Relaxed structures from a DFT study of N at the coincidence interface of Ir(111) with β-Si3N4(0001)

They can include metastable forms and reference structures, such as a clean host or a free molecule. Learned potentials proposed many of the starting structures, and made any amorphous part.

A periodic cell (Ir125N97Si72), relaxed in r2SCAN with the first 67 atoms held:
294
Lattice="13.5935 0 0 -6.7967 11.7723 0 -0.6622 -0.2067 22.9038" pbc="T T T"
Ir -0.175 1.789 1.442
Ir 5.171 1.795 1.435
Ir 10.735 1.868 1.389
Ir 0.954 4.197 1.37
Ir -2.969 6.338 1.383
Ir -3.002 11.196 1.44
Ir -0.253 11.193 1.434
Ir 9.219 4.051 1.47
Ir 7.773 6.46 1.53
Ir -0.32 6.565 1.455
Ir 2.485 6.605 1.521
Ir 5.256 11.116 1.526
Ir -1.621 4.132 1.635
Ir 3.691 4.161 1.587
Ir 6.486 4.155 1.584
Ir -4.312 8.729 1.578
Ir 1.13 8.877 1.57
Ir 3.842 8.855 1.643
Ir -5.702 11.151 1.582
Ir 2.544 11.29 1.57
Ir 2.469 1.737 1.694
Ir 7.839 1.787 1.68
Ir 5.148 6.513 1.658
Ir 6.515 8.815 1.656
Ir -1.596 8.893 1.679
Si 2.797 -0.15 20.997
N 4.523 0.003 20.964
N 11.264 1.145 21
N 2.027 1.412 20.97
N 6.979 1.462 20.963
Si 5.244 1.575 20.997
N 0.154 5.288 21.009
N 8.917 5.367 21.014
N -2.249 8.92 20.965
N 1.953 9.21 21.017
N 6.962 9.413 21.047
Si -1.275 10.36 20.984
Si -1.239 2.528 21.108
Si 9.57 3.732 21.108
N 4.636 4.958 21.062
Si -1.589 5.54 21.111
Si 5.614 6.447 21.135
Si 2.742 7.613 21.112
Si 5.185 9.518 21.121
N -2.284 3.933 21.216
N 4.514 7.858 21.194
N 8.872 -0.081 22.366
Si 10.645 0.282 22.378
Si 7.887 1.444 22.43
Si 1.595 2.211 22.436
N 4.719 2.359 22.413
N 2.426 3.825 22.381
Si 4.23 4.003 22.446
Si 1.222 5.179 22.379
Si 8.481 6.345 22.387
N 6.786 6.453 22.375
N 2.162 6.594 22.355
N -4.546 8.063 22.375
Si -2.733 8.147 22.429
Si -5.604 9.538 22.435
Si 1.342 10.043 22.408
N -0.333 10.408 22.403
N 4.593 10.528 22.363
N -4.419 10.777 22.409
N -0.151 2.511 22.5
N 9.013 2.805 22.5
N -2.12 6.487 22.5
Ir 11.979 1.026 3.636
Ir 1.069 5.694 3.625
Ir 9.271 5.687 3.646
Ir 3.859 0.97 3.74
Ir 6.494 0.973 3.74
Ir 5.145 3.343 3.745
Ir -4.334 10.395 3.742
Ir 1.103 10.449 3.735
Ir -1.628 10.467 3.739
Ir 1.068 0.991 3.796
Ir 9.275 1.034 3.809
Ir -0.268 3.343 3.791
Ir 2.422 3.343 3.824
Ir 7.901 3.366 3.785
Ir 10.617 3.364 3.812
Ir -1.622 5.699 3.783
Ir 3.763 5.715 3.768
Ir 6.527 5.687 3.784
Ir -2.975 8.033 3.808
Ir -0.256 8.048 3.77
Ir 7.904 8.031 3.768
Ir 2.431 8.076 3.764
Ir 5.168 8.066 3.821
Ir 6.548 10.423 3.804
Ir 3.839 10.462 3.763
Ir 7.903 0.228 5.942
Ir 5.131 4.914 5.939
Ir -0.268 9.635 5.947
Ir 2.452 9.627 5.941
Ir -0.283 0.206 6.012
Ir 2.432 0.213 5.973
Ir 5.162 0.219 5.988
Ir 10.627 0.207 5.987
Ir -1.63 2.552 5.988
Ir 1.076 2.559 6.005
Ir 3.802 2.558 5.973
Ir 6.534 2.57 5.968
Ir 9.26 2.59 6.009
Ir -2.991 4.938 5.984
Ir -0.24 4.926 5.95
Ir 2.443 4.936 5.961
Ir 7.878 4.941 5.978
Ir -4.368 7.267 5.953
Ir -1.614 7.261 5.958
Ir 1.116 7.279 5.971
Ir 3.792 7.283 5.999
Ir 6.52 7.268 6.011
Ir -5.699 9.627 5.978
Ir -2.996 9.625 5.955
Ir 5.175 9.635 6.02
Ir 6.506 4.15 8.123
Ir -0.254 6.494 8.135
Ir -1.632 8.827 8.121
Ir 1.09 8.845 8.134
Ir -2.989 11.181 8.13
Ir 2.47 11.208 8.134
Ir -0.196 11.251 8.145
Ir 2.466 1.752 8.225
Ir 5.177 1.785 8.174
Ir 7.899 1.799 8.171
Ir 10.634 1.786 8.224
Ir 3.784 4.146 8.164
Ir -1.604 4.157 8.153
Ir 1.085 4.154 8.188
Ir 9.254 4.165 8.203
Ir -3.059 6.539 8.198
Ir 5.136 6.474 8.17
Ir -4.354 8.829 8.229
Ir 3.785 8.841 8.186
Ir 6.513 8.846 8.223
Ir -5.715 11.216 8.218
Ir -0.275 1.753 8.252
Ir 2.414 6.494 8.336
Ir 7.898 6.529 8.258
Ir 5.167 11.172 8.329
Ir -1.5 10.415 10.173
Ir 2.447 3.338 10.322
Ir 7.761 3.442 10.329
Ir -1.674 5.858 10.254
Ir -0.286 8.044 10.289
Ir 5.069 7.995 10.325
Ir -4.338 10.449 10.347
Ir 1.165 10.392 10.343
Ir 3.91 0.915 10.398
Ir 9.284 0.909 10.388
Ir 6.677 0.968 10.443
Ir -0.205 3.252 10.41
Ir 5.188 3.291 10.401
Ir 10.789 3.506 10.392
Ir 6.512 5.691 10.372
Ir 11.932 0.926 10.489
Ir 1.18 1.048 10.506
Ir 3.785 5.566 10.475
Ir 9.203 5.784 10.505
Ir 7.835 8.108 10.495
Ir 6.578 10.412 10.5
Ir 0.981 5.633 10.554
Ir -2.933 8.206 10.583
Ir 3.786 10.36 10.646
Ir 2.308 7.994 10.669
N 9.226 2.637 11.36
N 2.17 9.655 11.965
Si 5.19 1.818 12.42
N 7.032 9.282 12.357
Si 5.265 9.517 12.435
Si -1.423 10.375 12.44
N 4.335 0.189 12.499
N 11.621 1.094 12.52
N 1.708 1.222 12.513
N 6.834 1.36 12.521
Si -1.1 2.558 12.503
N -2.296 3.876 12.515
N 8.977 5.28 12.542
N 0.198 5.43 12.514
Si -1.515 5.543 12.5
Si 5.801 6.308 12.469
Si 3.243 6.899 12.511
N 4.794 7.819 12.468
N -2.324 8.887 12.491
Si -4.193 11.535 12.46
N 4.273 5.399 12.646
Si 9.557 3.695 12.696
Si 1.563 10.215 13.641
N 9.096 0.039 13.694
N -0.231 10.323 13.745
Si 10.886 0.212 13.784
Si 7.973 1.405 13.81
Si 1.497 2.29 13.833
N 2.228 3.905 13.773
N -4.555 7.816 13.817
Si -2.807 7.999 13.85
Si -5.565 9.252 13.812
N 4.725 2.628 13.883
Si 3.936 4.183 13.886
Si 1.184 5.332 13.876
Si 8.407 6.189 13.874
N 6.653 6.302 13.949
N -2.069 6.401 13.91
N 2.262 6.74 13.914
N 4.779 10.353 13.874
N -4.554 10.66 13.913
N -0.201 2.618 13.973
N 8.996 2.836 14.039
N 2.02 9.31 15.142
N 4.53 0.006 15.213
N 4.528 7.845 15.249
Si -1.218 10.323 15.235
N 11.347 1.042 15.281
N 2.025 1.435 15.285
N 6.999 1.433 15.286
Si 5.241 1.651 15.27
Si -1.24 2.501 15.342
N -2.295 3.923 15.329
N 4.506 4.996 15.336
N 0.202 5.387 15.325
Si -1.564 5.545 15.338
Si 5.576 6.403 15.332
Si 2.751 7.688 15.271
N -2.258 8.88 15.281
N 7.015 9.268 15.27
Si 5.26 9.466 15.296
Si -4.042 11.585 15.289
Si 9.537 3.734 15.414
N 8.847 5.352 15.359
Si 1.544 10.155 16.637
N 9.057 0.002 16.674
Si 10.824 0.186 16.704
Si 8.001 1.429 16.716
Si 1.533 2.313 16.719
N 4.757 2.506 16.721
N 2.252 3.942 16.728
Si 1.211 5.386 16.737
N 2.23 6.847 16.725
N -4.54 7.856 16.736
Si -2.775 8.04 16.721
Si -5.589 9.284 16.718
N -0.225 10.311 16.671
N 4.758 10.335 16.729
N -4.56 10.734 16.724
N -0.238 2.481 16.772
N 9.032 2.873 16.82
Si 4.017 4.122 16.754
Si 8.332 6.237 16.757
N -2.047 6.42 16.767
N 6.561 6.404 16.771
N 4.521 0.002 18.116
Si 5.239 1.625 18.148
N -2.259 8.892 18.148
N 2.02 9.292 18.11
Si -1.224 10.34 18.119
Si -4.044 11.591 18.15
N 11.331 1.04 18.152
N 2.016 1.444 18.154
N 7.01 1.445 18.151
Si -1.237 2.49 18.203
Si 9.548 3.748 18.233
N -2.279 3.929 18.234
N 4.535 4.977 18.192
N 0.213 5.394 18.172
N 8.809 5.361 18.192
Si -1.556 5.552 18.205
Si 5.563 6.428 18.209
Si 2.753 7.674 18.173
N 4.516 7.857 18.197
N 7.003 9.312 18.163
Si 5.233 9.478 18.184
N 9.055 -0.002 19.615
Si 10.819 0.193 19.586
Si 8.014 1.441 19.579
Si 1.523 2.319 19.584
N -0.248 2.48 19.643
N 4.748 2.495 19.582
N 2.257 3.943 19.645
Si 4.038 4.118 19.625
Si 1.205 5.378 19.601
Si 8.321 6.236 19.612
N -2.044 6.417 19.642
N 6.562 6.433 19.638
N 2.252 6.808 19.608
N -4.557 7.862 19.64
Si -2.783 8.034 19.579
Si -5.604 9.313 19.608
Si 1.526 10.141 19.566
N -0.233 10.33 19.556
N 4.73 10.343 19.615
N -4.552 10.736 19.582
N 9.039 2.891 19.657

A periodic cell (Ir124N97Si72), relaxed in r2SCAN with the first 67 atoms held:
293
Lattice="13.5935 0 0 -6.7967 11.7723 0 -0.6622 -0.2067 22.9038" pbc="T T T"
Ir -0.175 1.789 1.442
Ir 5.171 1.795 1.435
Ir 10.735 1.868 1.389
Ir 0.954 4.197 1.37
Ir -2.969 6.338 1.383
Ir -3.002 11.196 1.44
Ir -0.253 11.193 1.434
Ir 9.219 4.051 1.47
Ir 7.773 6.46 1.53
Ir -0.32 6.565 1.455
Ir 2.485 6.605 1.521
Ir 5.256 11.116 1.526
Ir -1.621 4.132 1.635
Ir 3.691 4.161 1.587
Ir 6.486 4.155 1.584
Ir -4.312 8.729 1.578
Ir 1.13 8.877 1.57
Ir 3.842 8.855 1.643
Ir -5.702 11.151 1.582
Ir 2.544 11.29 1.57
Ir 2.469 1.737 1.694
Ir 7.839 1.787 1.68
Ir 5.148 6.513 1.658
Ir 6.515 8.815 1.656
Ir -1.596 8.893 1.679
Si 2.797 -0.15 20.997
N 4.523 0.003 20.964
N 11.264 1.145 21
N 2.027 1.412 20.97
N 6.979 1.462 20.963
Si 5.244 1.575 20.997
N 0.154 5.288 21.009
N 8.917 5.367 21.014
N -2.249 8.92 20.965
N 1.953 9.21 21.017
N 6.962 9.413 21.047
Si -1.275 10.36 20.984
Si -1.239 2.528 21.108
Si 9.57 3.732 21.108
N 4.636 4.958 21.062
Si -1.589 5.54 21.111
Si 5.614 6.447 21.135
Si 2.742 7.613 21.112
Si 5.185 9.518 21.121
N -2.284 3.933 21.216
N 4.514 7.858 21.194
N 8.872 -0.081 22.366
Si 10.645 0.282 22.378
Si 7.887 1.444 22.43
Si 1.595 2.211 22.436
N 4.719 2.359 22.413
N 2.426 3.825 22.381
Si 4.23 4.003 22.446
Si 1.222 5.179 22.379
Si 8.481 6.345 22.387
N 6.786 6.453 22.375
N 2.162 6.594 22.355
N -4.546 8.063 22.375
Si -2.733 8.147 22.429
Si -5.604 9.538 22.435
Si 1.342 10.043 22.408
N -0.333 10.408 22.403
N 4.593 10.528 22.363
N -4.419 10.777 22.409
N -0.151 2.511 22.5
N 9.013 2.805 22.5
N -2.12 6.487 22.5
Ir 11.982 1.027 3.638
Ir 1.074 5.698 3.637
Ir 9.273 5.69 3.647
Ir 3.861 0.97 3.749
Ir 6.494 0.972 3.746
Ir -4.331 10.394 3.747
Ir 1.101 10.447 3.742
Ir 1.086 0.984 3.815
Ir 9.257 1.027 3.828
Ir -0.26 3.344 3.784
Ir 2.43 3.344 3.828
Ir 5.146 3.345 3.751
Ir 7.9 3.369 3.788
Ir 10.62 3.364 3.803
Ir -1.616 5.711 3.802
Ir 3.772 5.713 3.782
Ir 6.528 5.689 3.789
Ir -2.969 8.037 3.813
Ir 7.907 8.032 3.773
Ir -0.253 8.056 3.778
Ir 2.433 8.08 3.772
Ir 5.168 8.065 3.826
Ir 6.55 10.424 3.801
Ir -1.627 10.462 3.752
Ir 3.834 10.45 3.768
Ir -0.281 0.21 6.013
Ir 2.446 0.209 5.998
Ir 5.169 0.212 6.011
Ir 7.895 0.222 5.968
Ir 10.641 0.214 5.969
Ir -1.625 2.55 5.974
Ir 1.08 2.561 6.004
Ir 3.81 2.554 5.984
Ir 6.539 2.565 5.976
Ir 9.267 2.596 6.002
Ir -2.989 4.938 5.981
Ir -0.242 4.908 5.95
Ir 2.451 4.934 5.97
Ir 5.151 4.904 5.97
Ir 7.886 4.94 5.989
Ir -4.362 7.268 5.957
Ir -1.609 7.268 5.984
Ir 1.116 7.283 5.987
Ir 3.794 7.285 6.012
Ir 6.524 7.268 6.017
Ir -5.697 9.631 5.983
Ir -2.986 9.623 5.98
Ir -0.275 9.643 5.982
Ir 2.449 9.649 5.978
Ir 5.179 9.636 6.026
Ir 1.083 8.854 8.142
Ir 2.474 1.754 8.241
Ir 5.196 1.771 8.196
Ir 7.918 1.803 8.181
Ir 10.65 1.806 8.209
Ir 3.798 4.137 8.181
Ir 6.538 4.133 8.177
Ir -1.604 4.161 8.153
Ir 1.094 4.154 8.191
Ir 9.266 4.168 8.214
Ir -3.05 6.547 8.211
Ir -0.242 6.495 8.153
Ir 5.15 6.465 8.183
Ir -4.346 8.838 8.229
Ir 3.784 8.842 8.196
Ir 6.512 8.846 8.224
Ir -1.628 8.871 8.189
Ir -5.732 11.225 8.214
Ir -2.96 11.172 8.175
Ir -0.252 11.224 8.221
Ir 2.467 11.213 8.158
Ir -0.266 1.768 8.255
Ir 2.418 6.497 8.347
Ir 7.899 6.526 8.259
Ir 5.163 11.174 8.326
Ir -1.666 5.846 10.247
Ir 3.924 0.886 10.338
Ir 9.31 1.011 10.317
Ir 2.457 3.335 10.338
Ir 5.073 7.986 10.333
Ir -0.33 8.063 10.331
Ir -4.381 10.446 10.32
Ir 6.722 1.052 10.405
Ir -0.227 3.271 10.417
Ir 5.211 3.282 10.415
Ir 7.967 3.386 10.419
Ir 10.695 3.442 10.408
Ir 6.522 5.681 10.38
Ir 1.236 10.494 10.381
Ir 11.916 0.951 10.475
Ir 1.171 1.052 10.512
Ir 0.956 5.649 10.543
Ir 3.809 5.556 10.474
Ir 9.209 5.805 10.509
Ir 7.819 8.111 10.498
Ir -3.012 8.189 10.506
Ir 6.576 10.432 10.507
Ir 2.34 8 10.651
Ir 3.82 10.351 10.663
N -0.406 9.808 11.088
N 2.23 9.647 11.981
N 4.431 0.062 12.326
Si 5.194 1.763 12.378
N -2.447 8.93 12.423
N 7.019 9.303 12.355
Si 5.255 9.513 12.446
Si -1.379 10.278 12.409
Si -4.142 11.501 12.424
N 11.573 1.089 12.504
N 1.806 1.227 12.493
N 6.838 1.306 12.48
Si -1.17 2.569 12.494
Si 9.383 3.754 12.451
N -2.388 3.865 12.499
N 0.161 5.401 12.509
N 9 5.41 12.528
Si -1.562 5.517 12.493
Si 5.796 6.297 12.469
Si 3.235 6.894 12.503
N 4.791 7.811 12.47
N 4.266 5.39 12.639
Si 1.563 10.203 13.647
N 9.084 0.034 13.693
Si 10.867 0.205 13.781
Si 7.967 1.405 13.769
Si 1.493 2.277 13.812
N 4.703 2.578 13.841
N 2.216 3.897 13.757
N -4.578 7.855 13.83
Si -2.833 8.03 13.813
Si -5.579 9.284 13.811
N -0.24 10.295 13.761
N -0.216 2.587 13.937
N 8.956 2.863 13.872
Si 3.929 4.155 13.863
Si 1.168 5.323 13.862
Si 8.392 6.24 13.878
N 6.642 6.306 13.948
N -2.082 6.426 13.887
N 2.247 6.735 13.903
N 4.769 10.35 13.882
N -4.552 10.679 13.897
N 2.019 9.303 15.147
N 4.524 0.005 15.193
Si 5.238 1.64 15.249
N 4.519 7.837 15.248
Si -1.225 10.321 15.232
N 11.329 1.045 15.271
N 2.013 1.435 15.276
N 6.999 1.436 15.254
Si -1.247 2.499 15.321
Si 9.53 3.732 15.299
N -2.299 3.925 15.28
N 4.505 4.971 15.315
N 0.191 5.382 15.315
N 8.843 5.356 15.326
Si -1.577 5.553 15.315
Si 5.564 6.391 15.326
Si 2.741 7.68 15.265
N -2.271 8.885 15.262
N 7.005 9.285 15.269
Si 5.249 9.463 15.3
Si -4.047 11.59 15.281
Si 1.537 10.152 16.637
N 9.049 0 16.668
Si 10.815 0.186 16.699
Si 7.999 1.434 16.687
Si 1.524 2.311 16.709
N 4.754 2.498 16.704
N 9.033 2.879 16.741
N 2.245 3.938 16.719
Si 4.012 4.113 16.742
Si 1.203 5.382 16.729
Si 8.328 6.226 16.74
N 2.225 6.841 16.721
N -4.549 7.851 16.727
Si -2.783 8.039 16.704
Si -5.593 9.284 16.714
N -0.232 10.31 16.67
N 4.749 10.335 16.732
N -4.562 10.734 16.717
N -0.247 2.48 16.755
N -2.053 6.419 16.753
N 6.554 6.396 16.762
N 4.519 0.002 18.111
N 11.324 1.04 18.146
N 2.009 1.443 18.147
N 7.013 1.454 18.133
Si 5.239 1.625 18.137
N -2.264 8.888 18.138
N 2.015 9.289 18.109
Si -1.229 10.337 18.117
Si -4.047 11.591 18.145
Si -1.241 2.489 18.192
Si 9.544 3.741 18.186
N -2.283 3.927 18.21
N 4.531 4.972 18.182
N 0.208 5.392 18.167
N 8.804 5.354 18.176
Si -1.561 5.551 18.193
Si 5.561 6.423 18.204
Si 2.749 7.671 18.169
N 4.514 7.854 18.195
N 7 9.311 18.161
Si 5.229 9.477 18.185
N 9.051 -0.001 19.612
Si 10.816 0.193 19.584
Si 8.012 1.445 19.569
Si 1.52 2.317 19.581
N -0.252 2.48 19.637
N 4.749 2.494 19.576
N 9.041 2.895 19.634
N 2.255 3.942 19.642
Si 4.038 4.116 19.621
Si 1.202 5.377 19.597
Si 8.321 6.228 19.604
N -2.046 6.414 19.637
N 6.561 6.428 19.633
N 2.25 6.806 19.607
N -4.558 7.858 19.636
Si -2.783 8.033 19.574
Si -5.605 9.31 19.605
Si 1.523 10.14 19.565
N -0.237 10.329 19.555
N 4.728 10.344 19.615
N -4.553 10.736 19.58

A periodic cell (Ir125N97Si72), relaxed in r2SCAN with the first 67 atoms held:
294
Lattice="13.5935 0 0 -6.7967 11.7723 0 -0.6622 -0.2067 22.9038" pbc="T T T"
Ir -0.175 1.789 1.442
Ir 5.171 1.795 1.435
Ir 10.735 1.868 1.389
Ir 0.954 4.197 1.37
Ir -2.969 6.338 1.383
Ir -3.002 11.196 1.44
Ir -0.253 11.193 1.434
Ir 9.219 4.051 1.47
Ir 7.773 6.46 1.53
Ir -0.32 6.565 1.455
Ir 2.485 6.605 1.521
Ir 5.256 11.116 1.526
Ir -1.621 4.132 1.635
Ir 3.691 4.161 1.587
Ir 6.486 4.155 1.584
Ir -4.312 8.729 1.578
Ir 1.13 8.877 1.57
Ir 3.842 8.855 1.643
Ir -5.702 11.151 1.582
Ir 2.544 11.29 1.57
Ir 2.469 1.737 1.694
Ir 7.839 1.787 1.68
Ir 5.148 6.513 1.658
Ir 6.515 8.815 1.656
Ir -1.596 8.893 1.679
Si 2.797 -0.15 20.997
N 4.523 0.003 20.964
N 11.264 1.145 21
N 2.027 1.412 20.97
N 6.979 1.462 20.963
Si 5.244 1.575 20.997
N 0.154 5.288 21.009
N 8.917 5.367 21.014
N -2.249 8.92 20.965
N 1.953 9.21 21.017
N 6.962 9.413 21.047
Si -1.275 10.36 20.984
Si -1.239 2.528 21.108
Si 9.57 3.732 21.108
N 4.636 4.958 21.062
Si -1.589 5.54 21.111
Si 5.614 6.447 21.135
Si 2.742 7.613 21.112
Si 5.185 9.518 21.121
N -2.284 3.933 21.216
N 4.514 7.858 21.194
N 8.872 -0.081 22.366
Si 10.645 0.282 22.378
Si 7.887 1.444 22.43
Si 1.595 2.211 22.436
N 4.719 2.359 22.413
N 2.426 3.825 22.381
Si 4.23 4.003 22.446
Si 1.222 5.179 22.379
Si 8.481 6.345 22.387
N 6.786 6.453 22.375
N 2.162 6.594 22.355
N -4.546 8.063 22.375
Si -2.733 8.147 22.429
Si -5.604 9.538 22.435
Si 1.342 10.043 22.408
N -0.333 10.408 22.403
N 4.593 10.528 22.363
N -4.419 10.777 22.409
N -0.151 2.511 22.5
N 9.013 2.805 22.5
N -2.12 6.487 22.5
Ir 11.982 1.027 3.637
Ir 1.073 5.694 3.634
Ir 9.274 5.687 3.647
Ir 3.862 0.972 3.741
Ir 6.498 0.975 3.744
Ir 5.146 3.345 3.747
Ir -4.331 10.394 3.743
Ir 1.109 10.446 3.738
Ir -1.623 10.469 3.74
Ir 1.074 0.991 3.8
Ir 9.281 1.037 3.806
Ir -0.259 3.344 3.788
Ir 2.43 3.342 3.831
Ir 7.904 3.368 3.787
Ir 10.621 3.364 3.808
Ir -1.615 5.697 3.785
Ir 3.778 5.71 3.784
Ir 6.528 5.688 3.788
Ir -2.971 8.034 3.808
Ir -0.249 8.049 3.771
Ir 7.905 8.029 3.769
Ir 2.439 8.076 3.771
Ir 5.172 8.063 3.826
Ir 6.552 10.422 3.804
Ir 3.843 10.457 3.763
Ir 7.906 0.221 5.931
Ir -0.265 9.631 5.947
Ir -0.279 0.207 6.013
Ir 2.438 0.213 5.976
Ir 5.167 0.218 5.988
Ir 10.632 0.206 5.985
Ir -1.625 2.549 5.976
Ir 1.083 2.558 6.01
Ir 3.811 2.558 5.986
Ir 6.548 2.564 5.977
Ir 9.264 2.589 6.01
Ir -2.987 4.94 5.979
Ir -0.243 4.918 5.971
Ir 2.448 4.932 5.968
Ir 5.148 4.904 5.973
Ir 7.889 4.944 5.99
Ir -4.36 7.27 5.955
Ir -1.603 7.263 5.954
Ir 1.123 7.277 5.971
Ir 3.801 7.281 6.011
Ir 6.528 7.268 6.024
Ir -5.695 9.627 5.981
Ir -2.991 9.625 5.956
Ir 2.456 9.638 5.966
Ir 5.182 9.633 6.024
Ir 6.538 4.134 8.134
Ir -0.248 6.492 8.138
Ir -1.628 8.826 8.122
Ir 1.093 8.841 8.139
Ir -2.985 11.176 8.131
Ir -0.189 11.248 8.138
Ir 2.479 11.205 8.149
Ir 2.474 1.753 8.233
Ir 5.193 1.782 8.178
Ir 7.914 1.797 8.189
Ir 10.648 1.797 8.218
Ir 1.094 4.147 8.2
Ir 3.804 4.133 8.191
Ir -1.604 4.15 8.158
Ir 9.269 4.165 8.213
Ir -3.042 6.539 8.193
Ir 5.155 6.462 8.189
Ir -4.351 8.829 8.228
Ir 3.79 8.838 8.194
Ir 6.515 8.844 8.228
Ir -5.713 11.218 8.222
Ir -0.272 1.759 8.254
Ir 2.419 6.488 8.337
Ir 7.901 6.511 8.272
Ir 5.173 11.169 8.325
Ir -1.668 5.83 10.247
Ir -1.489 10.418 10.17
Ir 9.294 1.005 10.329
Ir 2.454 3.335 10.338
Ir -0.286 8.038 10.293
Ir 5.076 7.994 10.338
Ir -4.342 10.454 10.345
Ir 3.927 0.914 10.405
Ir 6.714 0.949 10.448
Ir -0.237 3.269 10.411
Ir 10.681 3.425 10.418
Ir 6.546 5.707 10.444
Ir 1.162 10.385 10.355
Ir 11.902 0.938 10.485
Ir 1.162 1.052 10.499
Ir 5.188 3.291 10.455
Ir 7.969 3.338 10.455
Ir 3.768 5.58 10.483
Ir 9.246 5.83 10.51
Ir 7.84 8.113 10.486
Ir 6.578 10.426 10.508
Ir 0.97 5.63 10.568
Ir -2.931 8.206 10.568
Ir 2.309 8.003 10.658
Ir 3.79 10.356 10.664
N 6.573 4.079 11.634
N 2.168 9.661 11.966
Si 5.149 1.762 12.448
N 7.002 9.315 12.373
Si 5.24 9.543 12.447
Si -1.433 10.363 12.438
N 4.309 0.16 12.501
N 11.576 1.096 12.511
N 1.699 1.234 12.501
N 6.785 1.292 12.517
Si -1.166 2.576 12.497
Si 9.403 3.774 12.474
N -2.384 3.87 12.508
N 0.158 5.421 12.52
N 9.012 5.428 12.531
Si -1.564 5.527 12.499
Si 5.764 6.363 12.51
Si 3.212 6.908 12.511
N 4.758 7.847 12.48
N -2.336 8.884 12.485
Si -4.222 11.535 12.455
N 4.262 5.421 12.652
Si 1.545 10.221 13.644
N 9.069 0.051 13.684
N -0.247 10.312 13.747
Si 10.854 0.221 13.786
Si 7.944 1.419 13.773
Si 1.471 2.297 13.821
N 2.211 3.913 13.764
N -4.57 7.868 13.838
Si -5.591 9.284 13.822
N 4.693 2.616 13.882
N 8.946 2.873 13.875
Si 3.923 4.187 13.881
Si 1.159 5.335 13.874
Si 8.393 6.252 13.878
N -2.089 6.41 13.907
N 2.232 6.748 13.913
Si -2.821 8.012 13.851
N 4.753 10.367 13.889
N -4.579 10.683 13.916
N -0.232 2.618 13.953
N 6.64 6.354 13.963
N 2.007 9.318 15.142
N 4.519 0.012 15.215
Si -1.229 10.326 15.237
N 11.319 1.055 15.277
N 2.005 1.445 15.278
N 6.99 1.449 15.267
Si 5.229 1.657 15.271
Si -1.26 2.509 15.332
Si 9.516 3.739 15.306
N -2.314 3.928 15.298
N 4.498 4.998 15.333
N 0.184 5.386 15.327
N 8.83 5.364 15.329
Si -1.584 5.548 15.331
Si 5.56 6.415 15.342
Si 2.73 7.694 15.271
N 4.507 7.853 15.256
N -2.268 8.887 15.283
N 6.993 9.286 15.279
Si 5.239 9.477 15.304
Si -4.055 11.598 15.29
Si 1.533 10.161 16.638
N 9.044 0.008 16.67
Si 10.809 0.194 16.704
Si 7.993 1.441 16.694
Si 1.519 2.319 16.713
N 4.748 2.51 16.721
N 9.024 2.885 16.748
N 2.242 3.947 16.725
Si 1.198 5.389 16.735
Si 8.323 6.234 16.745
N 2.217 6.851 16.725
N -4.552 7.857 16.734
Si -2.786 8.043 16.72
Si -5.6 9.289 16.719
N -0.234 10.317 16.671
N 4.743 10.344 16.737
N -4.568 10.74 16.723
N -0.252 2.486 16.761
Si 4.008 4.126 16.753
N -2.06 6.422 16.764
N 6.551 6.408 16.773
N 4.516 0.006 18.116
N 2.007 1.447 18.148
N 7.009 1.457 18.139
Si 5.236 1.63 18.146
N -2.265 8.893 18.147
N 2.013 9.296 18.109
Si -1.232 10.343 18.12
Si -4.05 11.595 18.148
N 11.32 1.045 18.151
Si -1.244 2.493 18.197
Si 9.541 3.745 18.191
N -2.286 3.93 18.218
N 4.527 4.98 18.191
N 0.205 5.396 18.173
N 8.801 5.358 18.178
Si -1.565 5.553 18.201
Si 5.558 6.43 18.212
Si 2.745 7.677 18.172
N 4.51 7.86 18.199
N 6.996 9.316 18.166
Si 5.226 9.482 18.187
N 9.05 0.001 19.613
Si 10.815 0.195 19.586
Si 8.011 1.447 19.571
Si 1.52 2.319 19.583
N -0.253 2.482 19.639
N 4.746 2.497 19.582
N 9.04 2.897 19.636
N 2.253 3.944 19.645
Si 4.035 4.119 19.625
Si 1.201 5.38 19.599
Si 8.32 6.231 19.606
N -2.048 6.416 19.641
N 6.561 6.431 19.637
N 2.248 6.809 19.608
N -4.559 7.86 19.638
Si -2.785 8.034 19.579
Si -5.606 9.313 19.607
Si 1.522 10.143 19.566
N -0.237 10.332 19.556
N 4.726 10.346 19.618
N -4.554 10.737 19.581
